Relaxed structures: Fm-3m LiF(100) on Pm-3m BaZrO3(100)

9 cells of LiF(100) on 4 of BaZrO3(100), with [01-1] along [010]; the film is strained by −0.3% and −0.3% in the plane and +0.4% along its normal. The learned potential PET-MAD placed the film on the substrate, for up to three pairs of terminations. DFT then relaxed up to 6 Å on each side of the interface, with the rest of the substrate held and the rest of the film rigid, and the same atoms of each slab alone.

The interface (20 Ba, 81 F, 81 Li, 60 O and 20 Zr atoms), relaxed in r2SCAN+rVV10:
262
Lattice="8.3894 0 0 0 8.3894 0 0 0 51.2" pbc="T T F"
O 2.089 2.092 6.798
O 6.283 2.092 6.798
O 2.089 6.287 6.798
O 6.283 6.287 6.798
Ba 0.007 0.002 6.948
Ba 4.201 0.002 6.948
Ba 0.007 4.197 6.948
Ba 4.201 4.197 6.948
Zr 2.098 2.097 8.84
Zr 6.293 2.097 8.84
Zr 2.098 6.291 8.84
Zr 6.293 6.291 8.84
O 4.193 2.091 8.866
O 8.388 2.091 8.866
O 2.095 4.192 8.866
O 6.29 4.192 8.866
O 4.193 6.285 8.866
O 8.388 6.285 8.866
O 2.095 8.387 8.866
O 6.29 8.387 8.866
Ba 0 -0.001 11.013
Ba 4.195 -0.001 11.013
O 2.097 2.096 10.99
O 6.292 2.096 10.99
Ba 0 4.194 11.013
Ba 4.195 4.194 11.013
O 2.097 6.29 10.99
O 6.292 6.29 10.99
O 2.097 0 13.08
O 6.292 0 13.08
O 0 2.097 13.08
Zr 2.097 2.097 13.08
O 4.195 2.097 13.08
Zr 6.292 2.097 13.08
O 2.097 4.195 13.08
O 6.292 4.195 13.08
O 0 6.292 13.08
Zr 2.097 6.292 13.08
O 4.195 6.292 13.08
Zr 6.292 6.292 13.08
Ba 0 0 15.177
Ba 4.195 0 15.177
O 2.097 2.097 15.177
O 6.292 2.097 15.177
Ba 0 4.195 15.177
Ba 4.195 4.195 15.177
O 2.097 6.292 15.177
O 6.292 6.292 15.177
O 2.097 0 17.275
O 6.292 0 17.275
O 0 2.097 17.275
Zr 2.097 2.097 17.275
O 4.195 2.097 17.275
Zr 6.292 2.097 17.275
O 2.097 4.195 17.275
O 6.292 4.195 17.275
O 0 6.292 17.275
Zr 2.097 6.292 17.275
O 4.195 6.292 17.275
Zr 6.292 6.292 17.275
Ba 0 0 19.372
Ba 4.195 0 19.372
O 2.097 2.097 19.372
O 6.292 2.097 19.372
Ba 0 4.195 19.372
Ba 4.195 4.195 19.372
O 2.097 6.292 19.372
O 6.292 6.292 19.372
O 2.078 0 21.458
O 6.314 0 21.465
O 0 2.12 21.454
Zr 2.103 2.093 21.458
O 4.196 2.077 21.462
Zr 6.288 2.093 21.458
O 2.114 4.195 21.457
O 6.278 4.195 21.456
O 0 6.269 21.453
Zr 2.103 6.298 21.458
O 4.196 6.311 21.462
Zr 6.288 6.297 21.458
Ba 0.005 4.196 23.479
Ba 0.004 0.002 23.628
Ba 4.19 0.003 23.643
O 2.084 2.106 23.57
O 6.308 2.114 23.575
Ba 4.195 4.196 23.633
O 2.083 6.285 23.569
O 6.309 6.277 23.575
O 2.073 0.002 25.57
O 6.321 0.001 25.576
Zr 2.099 2.098 25.602
O 4.198 2.11 25.571
Zr 6.285 2.093 25.602
O 0.003 2.186 25.602
O 2.047 4.196 25.586
O 6.363 4.196 25.618
O 0.003 6.205 25.603
Zr 2.099 6.296 25.601
O 4.198 6.283 25.57
Zr 6.285 6.301 25.601
Li 8.322 4.201 26.476
F 1.671 2.551 27.812
F 6.771 2.557 27.82
F 1.671 5.846 27.812
F 6.77 5.838 27.82
Li 0.022 1.349 28.118
Li 2.874 4.198 28.106
Li 5.564 4.2 28.118
Li 0.024 7.048 28.118
F 1.424 0.004 28.47
F 4.225 0.005 28.523
F 7.02 0.003 28.471
Li 2.897 1.328 28.529
Li 5.548 1.331 28.54
F 4.222 2.803 28.468
F 4.221 5.597 28.469
Li 2.899 7.068 28.529
Li 5.55 7.068 28.539
Li 1.377 0.005 30.361
Li 7.067 0.005 30.365
F 2.805 1.424 30.432
F 5.641 1.424 30.435
F 0.027 1.471 30.352
Li 1.395 2.832 30.439
Li 7.049 2.833 30.439
Li 4.22 2.85 30.361
F 0.029 4.2 30.404
F 2.758 4.2 30.354
F 5.688 4.2 30.352
Li 1.396 5.567 30.44
Li 4.22 5.55 30.362
Li 7.05 5.566 30.439
F 0.028 6.929 30.353
F 2.805 6.976 30.433
F 5.642 6.976 30.435
Li 4.221 0.005 30.481
F 1.412 0.006 32.394
F 4.223 0.006 32.413
F 7.035 0.006 32.395
Li 0.028 1.405 32.41
Li 2.816 1.411 32.399
Li 5.627 1.412 32.401
F 1.423 2.806 32.418
F 4.223 2.817 32.395
F 7.024 2.806 32.419
Li 0.028 4.201 32.419
Li 2.823 4.2 32.41
Li 5.622 4.2 32.41
F 1.423 5.595 32.419
F 4.224 5.584 32.395
F 7.025 5.594 32.419
Li 0.027 6.995 32.41
Li 2.817 6.989 32.401
Li 5.628 6.99 32.401
Li 1.427 0.006 34.404
Li 4.224 0.006 34.404
Li 7.02 0.006 34.404
F 0.029 1.405 34.404
F 2.826 1.405 34.404
F 5.622 1.405 34.404
Li 1.427 2.803 34.404
Li 4.224 2.803 34.404
Li 7.02 2.803 34.404
F 0.029 4.201 34.404
F 2.826 4.201 34.404
F 5.622 4.201 34.404
Li 1.427 5.599 34.404
Li 4.224 5.599 34.404
Li 7.02 5.599 34.404
F 0.029 6.998 34.404
F 2.826 6.998 34.404
F 5.622 6.998 34.404
F 1.427 0.006 36.396
F 4.224 0.006 36.396
F 7.02 0.006 36.396
Li 0.029 1.405 36.396
Li 2.826 1.405 36.396
Li 5.622 1.405 36.396
F 1.427 2.803 36.396
F 4.224 2.803 36.396
F 7.02 2.803 36.396
Li 0.029 4.201 36.396
Li 2.826 4.201 36.396
Li 5.622 4.201 36.396
F 1.427 5.599 36.396
F 4.224 5.599 36.396
F 7.02 5.599 36.396
Li 0.029 6.998 36.396
Li 2.826 6.998 36.396
Li 5.622 6.998 36.396
Li 1.427 0.006 38.388
Li 4.224 0.006 38.388
Li 7.02 0.006 38.388
F 0.029 1.405 38.388
F 2.826 1.405 38.388
F 5.622 1.405 38.388
Li 1.427 2.803 38.388
Li 4.224 2.803 38.388
Li 7.02 2.803 38.388
F 0.029 4.201 38.388
F 2.826 4.201 38.388
F 5.622 4.201 38.388
Li 1.427 5.599 38.388
Li 4.224 5.599 38.388
Li 7.02 5.599 38.388
F 0.029 6.998 38.388
F 2.826 6.998 38.388
F 5.622 6.998 38.388
F 1.427 0.006 40.379
F 4.224 0.006 40.379
F 7.02 0.006 40.379
Li 0.029 1.405 40.379
Li 2.826 1.405 40.379
Li 5.622 1.405 40.379
F 1.427 2.803 40.379
F 4.224 2.803 40.379
F 7.02 2.803 40.379
Li 0.029 4.201 40.379
Li 2.826 4.201 40.379
Li 5.622 4.201 40.379
F 1.427 5.599 40.379
F 4.224 5.599 40.379
F 7.02 5.599 40.379
Li 0.029 6.998 40.379
Li 2.826 6.998 40.379
Li 5.622 6.998 40.379
Li 1.431 0.008 42.383
Li 4.228 0.008 42.383
Li 7.024 0.008 42.383
F 0.032 1.404 42.372
F 2.828 1.404 42.372
F 5.625 1.404 42.372
Li 1.431 2.804 42.383
Li 4.228 2.804 42.383
Li 7.024 2.804 42.383
F 0.032 4.2 42.372
F 2.828 4.2 42.372
F 5.625 4.2 42.372
Li 1.431 5.601 42.383
Li 4.228 5.601 42.383
Li 7.024 5.601 42.383
F 0.032 6.997 42.372
F 2.828 6.997 42.372
F 5.625 6.997 42.372
Li 0.031 1.403 44.32
Li 2.827 1.403 44.32
Li 5.624 1.403 44.32
Li 0.031 4.199 44.32
Li 2.827 4.199 44.32
Li 5.624 4.199 44.32
Li 0.031 6.995 44.32
Li 2.827 6.995 44.32
Li 5.624 6.995 44.32
F 1.432 0.006 44.403
F 4.229 0.006 44.403
F 7.025 0.006 44.403
F 1.432 2.802 44.403
F 4.229 2.802 44.403
F 7.025 2.802 44.403
F 1.432 5.599 44.403
F 4.229 5.599 44.403
F 7.025 5.599 44.403

The strained slab of Fm-3m LiF(100) alone (81 F and 81 Li atoms), relaxed in r2SCAN+rVV10:
162
Lattice="8.3894 0 0 0 8.3894 0 0 0 30.24" pbc="T T F"
F 1.434 0.007 7.128
F 4.23 0.007 7.128
F 7.027 0.007 7.128
F 1.433 2.803 7.128
F 4.229 2.803 7.128
F 7.026 2.803 7.128
F 1.433 5.6 7.128
F 4.229 5.6 7.128
F 7.026 5.6 7.128
Li 0.034 1.404 7.187
Li 2.831 1.405 7.187
Li 5.628 1.404 7.188
Li 0.032 4.2 7.186
Li 2.829 4.201 7.188
Li 5.624 4.2 7.187
Li 0.035 6.997 7.188
Li 2.831 6.998 7.186
Li 5.629 6.996 7.187
Li 1.432 0.007 9.133
Li 4.228 0.006 9.13
Li 7.024 0.007 9.133
F 0.035 1.405 9.144
F 2.831 1.405 9.144
F 5.628 1.405 9.144
Li 1.431 2.803 9.133
Li 4.228 2.803 9.133
Li 7.024 2.804 9.131
F 0.034 4.202 9.144
F 2.83 4.202 9.144
F 5.627 4.202 9.144
Li 1.431 5.599 9.131
Li 4.227 5.6 9.131
Li 7.024 5.6 9.132
F 0.034 6.998 9.144
F 2.831 6.998 9.144
F 5.628 6.998 9.144
F 1.432 0.008 11.136
F 4.228 0.008 11.136
F 7.025 0.007 11.136
Li 0.032 1.405 11.136
Li 2.828 1.405 11.136
Li 5.625 1.406 11.136
F 1.432 2.804 11.136
F 4.228 2.804 11.136
F 7.025 2.804 11.136
Li 0.032 4.202 11.136
Li 2.828 4.202 11.136
Li 5.624 4.202 11.136
F 1.431 5.601 11.136
F 4.228 5.601 11.136
F 7.025 5.601 11.136
Li 0.032 6.998 11.136
Li 2.828 6.998 11.136
Li 5.625 6.998 11.137
Li 1.431 0.008 13.131
Li 4.227 0.008 13.131
Li 7.023 0.008 13.131
F 0.032 1.407 13.131
F 2.829 1.407 13.131
F 5.625 1.407 13.131
Li 1.431 2.805 13.131
Li 4.227 2.805 13.131
Li 7.023 2.805 13.131
F 0.032 4.203 13.131
F 2.829 4.203 13.131
F 5.625 4.203 13.131
Li 1.431 5.601 13.131
Li 4.227 5.601 13.131
Li 7.023 5.601 13.131
F 0.032 7 13.131
F 2.829 7 13.131
F 5.625 7 13.131
F 1.431 0.008 15.122
F 4.227 0.008 15.122
F 7.023 0.008 15.122
Li 0.032 1.407 15.122
Li 2.829 1.407 15.122
Li 5.625 1.407 15.122
F 1.431 2.805 15.122
F 4.227 2.805 15.122
F 7.023 2.805 15.122
Li 0.032 4.203 15.122
Li 2.829 4.203 15.122
Li 5.625 4.203 15.122
F 1.431 5.601 15.122
F 4.227 5.601 15.122
F 7.023 5.601 15.122
Li 0.032 7 15.122
Li 2.829 7 15.122
Li 5.625 7 15.122
Li 1.431 0.008 17.114
Li 4.227 0.008 17.114
Li 7.023 0.008 17.114
F 0.032 1.407 17.114
F 2.829 1.407 17.114
F 5.625 1.407 17.114
Li 1.431 2.805 17.114
Li 4.227 2.805 17.114
Li 7.023 2.805 17.114
F 0.032 4.203 17.114
F 2.829 4.203 17.114
F 5.625 4.203 17.114
Li 1.431 5.601 17.114
Li 4.227 5.601 17.114
Li 7.023 5.601 17.114
F 0.032 7 17.114
F 2.829 7 17.114
F 5.625 7 17.114
F 1.431 0.008 19.105
F 4.227 0.008 19.105
F 7.023 0.008 19.105
Li 0.032 1.407 19.105
Li 2.829 1.407 19.105
Li 5.625 1.407 19.105
F 1.431 2.805 19.105
F 4.227 2.805 19.105
F 7.023 2.805 19.105
Li 0.032 4.203 19.105
Li 2.829 4.203 19.105
Li 5.625 4.203 19.105
F 1.431 5.601 19.105
F 4.227 5.601 19.105
F 7.023 5.601 19.105
Li 0.032 7 19.105
Li 2.829 7 19.105
Li 5.625 7 19.105
Li 1.434 0.01 21.109
Li 4.231 0.01 21.109
Li 7.027 0.01 21.109
F 0.035 1.406 21.099
F 2.831 1.406 21.099
F 5.628 1.406 21.099
Li 1.434 2.806 21.109
Li 4.231 2.806 21.109
Li 7.027 2.806 21.109
F 0.035 4.202 21.099
F 2.831 4.202 21.099
F 5.628 4.202 21.099
Li 1.434 5.603 21.109
Li 4.231 5.603 21.109
Li 7.027 5.603 21.109
F 0.035 6.999 21.099
F 2.831 6.999 21.099
F 5.628 6.999 21.099
Li 0.034 1.405 23.046
Li 2.83 1.405 23.046
Li 5.627 1.405 23.046
Li 0.034 4.201 23.046
Li 2.83 4.201 23.046
Li 5.627 4.201 23.046
Li 0.034 6.998 23.046
Li 2.83 6.998 23.046
Li 5.627 6.998 23.046
F 1.435 0.008 23.129
F 4.232 0.008 23.129
F 7.028 0.008 23.129
F 1.435 2.804 23.129
F 4.232 2.804 23.129
F 7.028 2.804 23.129
F 1.435 5.601 23.129
F 4.232 5.601 23.129
F 7.028 5.601 23.129

The interface (20 Ba, 81 F, 81 Li, 60 O and 20 Zr atoms), relaxed in r2SCAN+rVV10:
262
Lattice="8.3894 0 0 0 8.3894 0 0 0 51.2" pbc="T T F"
O 0.002 2.095 6.875
Zr 2.095 2.093 6.903
O 4.197 2.095 6.875
Zr 6.29 2.093 6.903
O 2.101 4.192 6.876
O 6.295 4.192 6.876
O 0.002 6.289 6.875
Zr 2.095 6.288 6.903
O 4.197 6.289 6.875
Zr 6.29 6.288 6.903
O 2.101 8.387 6.876
O 6.295 8.387 6.876
Ba 4.193 4.192 8.81
Ba 8.387 4.192 8.81
Ba 4.193 8.387 8.81
Ba 8.387 8.387 8.81
O 2.1 2.096 8.885
O 6.294 2.096 8.885
O 2.1 6.29 8.885
O 6.294 6.29 8.885
O 0.001 2.095 10.996
Zr 2.095 2.096 11.005
O 4.196 2.095 10.996
Zr 6.29 2.096 11.005
O 2.1 4.194 10.997
O 6.295 4.194 10.997
O 0.001 6.289 10.996
Zr 2.095 6.291 11.005
O 4.196 6.289 10.996
Zr 6.29 6.291 11.005
O 2.1 8.388 10.997
O 6.295 8.388 10.997
Ba 0 0 13.08
Ba 4.195 0 13.08
O 2.097 2.097 13.08
O 6.292 2.097 13.08
Ba 0 4.195 13.08
Ba 4.195 4.195 13.08
O 2.097 6.292 13.08
O 6.292 6.292 13.08
O 2.097 0 15.178
O 6.292 0 15.178
O 0 2.097 15.178
Zr 2.097 2.097 15.178
O 4.195 2.097 15.178
Zr 6.292 2.097 15.178
O 2.097 4.195 15.178
O 6.292 4.195 15.178
O 0 6.292 15.178
Zr 2.097 6.292 15.178
O 4.195 6.292 15.178
Zr 6.292 6.292 15.178
Ba 0 0 17.275
Ba 4.195 0 17.275
O 2.097 2.097 17.275
O 6.292 2.097 17.275
Ba 0 4.195 17.275
Ba 4.195 4.195 17.275
O 2.097 6.292 17.275
O 6.292 6.292 17.275
O 2.097 0 19.372
O 6.292 0 19.372
O 0 2.097 19.372
Zr 2.097 2.097 19.372
O 4.195 2.097 19.372
Zr 6.292 2.097 19.372
O 2.097 4.195 19.372
O 6.292 4.195 19.372
O 0 6.292 19.372
Zr 2.097 6.292 19.372
O 4.195 6.292 19.372
Zr 6.292 6.292 19.372
Ba 0 0.001 21.435
Ba 4.194 0.005 21.436
Ba 0.001 4.197 21.436
Ba 4.194 4.192 21.435
O 2.154 2.105 21.477
O 6.232 2.094 21.477
O 2.099 6.287 21.453
O 6.29 6.295 21.453
O 8.387 2.091 23.467
O 8.388 6.297 23.525
O 2.123 0.007 23.558
O 6.264 0.005 23.58
Zr 2.088 2.099 23.621
Zr 6.298 2.099 23.62
O 2.107 4.191 23.587
O 6.278 4.19 23.568
Zr 2.103 6.294 23.587
O 4.194 6.283 23.553
Zr 6.286 6.293 23.585
O 4.192 2.105 23.751
Ba 8.388 4.232 25.464
Ba 4.21 4.253 25.543
Ba 4.186 8.337 25.542
Ba 0 8.354 25.459
O 2.109 6.32 25.622
O 6.277 6.279 25.624
O 1.895 2.08 25.688
O 6.48 2.109 25.687
Li 1.602 2.082 27.593
Li 6.751 2.091 27.592
F 8.359 0.598 28.09
F 8.356 3.561 28.093
F 2.834 0.621 28.221
F 5.491 0.621 28.203
F 2.831 3.539 28.224
F 5.489 3.541 28.215
F 8.359 6.271 28.276
Li 4.165 2.08 28.439
Li 1.425 4.934 28.386
Li 6.894 4.938 28.365
Li 1.432 7.605 28.362
Li 6.892 7.605 28.352
F 2.817 6.271 28.501
F 5.497 6.272 28.488
Li 4.155 4.925 28.604
Li 4.157 7.619 28.597
Li 8.355 0.75 30.164
Li 8.353 3.41 30.184
Li 2.713 0.713 30.345
Li 5.608 0.713 30.346
F 1.366 2.08 30.332
F 4.162 2.08 30.315
F 6.954 2.08 30.329
Li 2.714 3.445 30.348
Li 5.607 3.448 30.348
F 1.352 4.859 30.322
F 6.966 4.861 30.316
Li 8.352 6.278 30.329
F 1.353 7.69 30.317
F 6.965 7.69 30.311
F 4.16 4.845 30.431
Li 2.74 6.276 30.428
Li 5.578 6.276 30.421
F 4.162 7.705 30.427
F 2.756 0.69 32.347
F 5.564 0.69 32.347
F 8.354 0.683 32.347
Li 1.337 2.079 32.333
Li 6.979 2.079 32.334
F 2.756 3.471 32.348
F 5.564 3.471 32.348
F 8.353 3.479 32.345
Li 1.343 4.857 32.346
Li 6.973 4.859 32.346
F 8.353 6.276 32.328
Li 1.342 7.695 32.345
Li 6.974 7.694 32.344
Li 4.159 2.08 32.355
Li 4.158 4.86 32.37
F 2.748 6.276 32.355
F 5.571 6.276 32.354
Li 4.159 7.691 32.369
Li 2.76 0.683 34.346
Li 5.557 0.683 34.346
Li 8.353 0.683 34.346
F 1.362 2.081 34.346
F 4.159 2.081 34.346
F 6.955 2.081 34.346
Li 2.76 3.48 34.346
Li 5.557 3.48 34.346
Li 8.353 3.48 34.346
F 1.362 4.878 34.346
F 4.159 4.878 34.346
F 6.955 4.878 34.346
Li 2.76 6.276 34.346
Li 5.557 6.276 34.346
Li 8.353 6.276 34.346
F 1.362 7.674 34.346
F 4.159 7.674 34.346
F 6.955 7.674 34.346
F 2.76 0.683 36.337
F 5.557 0.683 36.337
F 8.353 0.683 36.337
Li 1.362 2.081 36.337
Li 4.159 2.081 36.337
Li 6.955 2.081 36.337
F 2.76 3.48 36.337
F 5.557 3.48 36.337
F 8.353 3.48 36.337
Li 1.362 4.878 36.337
Li 4.159 4.878 36.337
Li 6.955 4.878 36.337
F 2.76 6.276 36.337
F 5.557 6.276 36.337
F 8.353 6.276 36.337
Li 1.362 7.674 36.337
Li 4.159 7.674 36.337
Li 6.955 7.674 36.337
Li 2.76 0.683 38.329
Li 5.557 0.683 38.329
Li 8.353 0.683 38.329
F 1.362 2.081 38.329
F 4.159 2.081 38.329
F 6.955 2.081 38.329
Li 2.76 3.48 38.329
Li 5.557 3.48 38.329
Li 8.353 3.48 38.329
F 1.362 4.878 38.329
F 4.159 4.878 38.329
F 6.955 4.878 38.329
Li 2.76 6.276 38.329
Li 5.557 6.276 38.329
Li 8.353 6.276 38.329
F 1.362 7.674 38.329
F 4.159 7.674 38.329
F 6.955 7.674 38.329
F 2.76 0.683 40.32
F 5.557 0.683 40.32
F 8.353 0.683 40.32
Li 1.362 2.081 40.32
Li 4.159 2.081 40.32
Li 6.955 2.081 40.32
F 2.76 3.48 40.32
F 5.557 3.48 40.32
F 8.353 3.48 40.32
Li 1.362 4.878 40.32
Li 4.159 4.878 40.32
Li 6.955 4.878 40.32
F 2.76 6.276 40.32
F 5.557 6.276 40.32
F 8.353 6.276 40.32
Li 1.362 7.674 40.32
Li 4.159 7.674 40.32
Li 6.955 7.674 40.32
Li 2.764 0.684 42.324
Li 5.561 0.684 42.324
Li 8.357 0.684 42.324
F 1.365 2.081 42.313
F 4.161 2.081 42.313
F 6.958 2.081 42.313
Li 2.764 3.481 42.324
Li 5.561 3.481 42.324
Li 8.357 3.481 42.324
F 1.365 4.877 42.313
F 4.161 4.877 42.313
F 6.958 4.877 42.313
Li 2.764 6.277 42.324
Li 5.561 6.277 42.324
Li 8.357 6.277 42.324
F 1.365 7.674 42.313
F 4.161 7.674 42.313
F 6.958 7.674 42.313
F 2.765 0.683 44.344
F 5.562 0.683 44.344
F 8.358 0.683 44.344
Li 1.364 2.079 44.261
Li 4.16 2.079 44.261
Li 6.957 2.079 44.261
F 2.765 3.479 44.344
F 5.562 3.479 44.344
F 8.358 3.479 44.344
Li 1.364 4.876 44.261
Li 4.16 4.876 44.261
Li 6.957 4.876 44.261
F 2.765 6.276 44.344
F 5.562 6.276 44.344
F 8.358 6.276 44.344
Li 1.364 7.672 44.261
Li 4.16 7.672 44.261
Li 6.957 7.672 44.261
